Relaxed structures: Fm-3m Fe3Al(111) on Im-3m Fe(111)

1 cell of Fe3Al(111) on 1 of Fe(111), with [01-1] along [10-1]; the film is strained by −0.8% and −0.8% in the plane and +0.9% along its normal. The learned potential PET-MAD placed the film on the substrate, for up to three pairs of terminations. DFT then relaxed up to 6 Å on each side of the interface, with the rest of the substrate held and the rest of the film rigid, and the same atoms of each slab alone.

The interface (4 Al and 26 Fe atoms), relaxed in r2SCAN+rVV10:
30
Lattice="4.0375 0 0 -2.0188 3.4966 0 0 0 38.4" pbc="T T F"
Fe 0 2.331 7.192
Fe 0 0 8.016
Fe 2.019 1.165 8.841
Fe 0 2.331 9.665
Fe 0 0 10.489
Fe 2.019 1.165 11.313
Fe 0 2.331 12.137
Fe 0 0 12.948
Fe 2.019 1.165 13.769
Fe 0.001 2.331 14.604
Fe -2.018 3.496 15.423
Fe 2.02 1.165 16.223
Fe 0.001 2.331 17.073
Fe 0.001 0.001 17.882
Fe 2.019 1.166 18.67
Fe 0 2.332 19.591
Fe 0 0.002 20.299
Al 2.018 1.167 21.177
Fe -0.002 2.334 22.043
Fe 4.032 0.005 22.856
Fe 2.009 1.172 23.675
Al -0.013 2.34 24.525
Fe 4.024 0.009 25.363
Fe 2.006 1.175 26.201
Fe -0.013 2.34 27.038
Al 4.024 0.009 27.876
Fe 2.006 1.175 28.714
Fe -0.013 2.34 29.551
Fe 4.024 0.009 30.389
Al 2.006 1.175 31.227

The slab of Im-3m Fe(111) alone (14 Fe atoms), relaxed in r2SCAN+rVV10:
14
Lattice="4.0375 0 0 -2.0188 3.4966 0 0 0 24" pbc="T T F"
Fe 0 2.331 6.643
Fe 0 0 7.467
Fe 2.019 1.165 8.291
Fe 0 2.331 9.116
Fe 0 0 9.94
Fe 2.019 1.165 10.764
Fe 0 2.331 11.588
Fe -2.017 3.496 12.398
Fe 2.021 1.165 13.235
Fe 0.002 2.33 14.043
Fe -2.015 3.495 14.873
Fe 2.023 1.163 15.807
Fe 0.005 2.328 16.45
Fe -2.009 3.491 17.231

The strained slab of Fm-3m Fe3Al(111) alone (4 Al and 12 Fe atoms), relaxed in r2SCAN+rVV10:
16
Lattice="4.0375 0 0 -2.0188 3.4966 0 0 0 25.6" pbc="T T F"
Fe 2.021 1.165 6.59
Fe 0.002 2.332 7.521
Fe 0.003 0.001 8.008
Al 2.021 1.166 9.081
Fe 0.001 2.333 9.918
Fe 0.001 0.002 10.719
Fe 2.018 1.168 11.55
Al -0.003 2.335 12.381
Fe 4.034 0.004 13.219
Fe 2.015 1.17 14.056
Fe -0.003 2.335 14.894
Al 4.034 0.004 15.732
Fe 2.015 1.17 16.57
Fe -0.003 2.335 17.407
Fe 4.034 0.004 18.245
Al 2.015 1.17 19.083

The interface (4 Al and 26 Fe atoms), relaxed in r2SCAN+rVV10:
30
Lattice="4.0375 0 0 -2.0188 3.4966 0 0 0 38.4" pbc="T T F"
Fe 0 2.331 7.148
Fe 0 0 7.972
Fe 2.019 1.165 8.796
Fe 0 2.331 9.62
Fe 0 0 10.444
Fe 2.019 1.165 11.269
Fe 0 2.331 12.093
Fe 0 0 12.907
Fe 2.019 1.165 13.742
Fe 0 2.331 14.568
Fe -2.018 3.496 15.379
Fe 2.019 1.165 16.229
Fe 0.002 2.33 17.042
Fe -2.017 3.496 17.826
Fe 2.02 1.165 18.755
Fe 0.001 2.33 19.464
Al -2.017 3.496 20.343
Fe 2.019 1.165 21.209
Fe -0.003 2.333 22.025
Fe 4.032 0.003 22.845
Al 2.011 1.17 23.701
Fe -0.012 2.338 24.531
Fe 4.026 0.007 25.369
Fe 2.007 1.172 26.207
Al -0.012 2.338 27.044
Fe 4.026 0.007 27.882
Fe 2.007 1.172 28.72
Fe -0.012 2.338 29.557
Al 4.026 0.007 30.395
Fe 2.007 1.172 31.233

The strained slab of Fm-3m Fe3Al(111) alone (4 Al and 12 Fe atoms), relaxed in r2SCAN+rVV10:
16
Lattice="4.0375 0 0 -2.0188 3.4966 0 0 0 25.6" pbc="T T F"
Fe 2.025 1.161 6.692
Fe 0.006 2.327 7.455
Al -2.012 3.492 8.126
Fe 2.024 1.162 9.042
Fe 0.004 2.329 9.906
Fe -2.016 3.495 10.698
Al 2.018 1.166 11.532
Fe -0.004 2.333 12.381
Fe 4.034 0.002 13.219
Fe 2.015 1.168 14.056
Al -0.004 2.333 14.894
Fe 4.034 0.002 15.732
Fe 2.015 1.168 16.57
Fe -0.004 2.333 17.407
Al 4.034 0.002 18.245
Fe 2.015 1.168 19.083
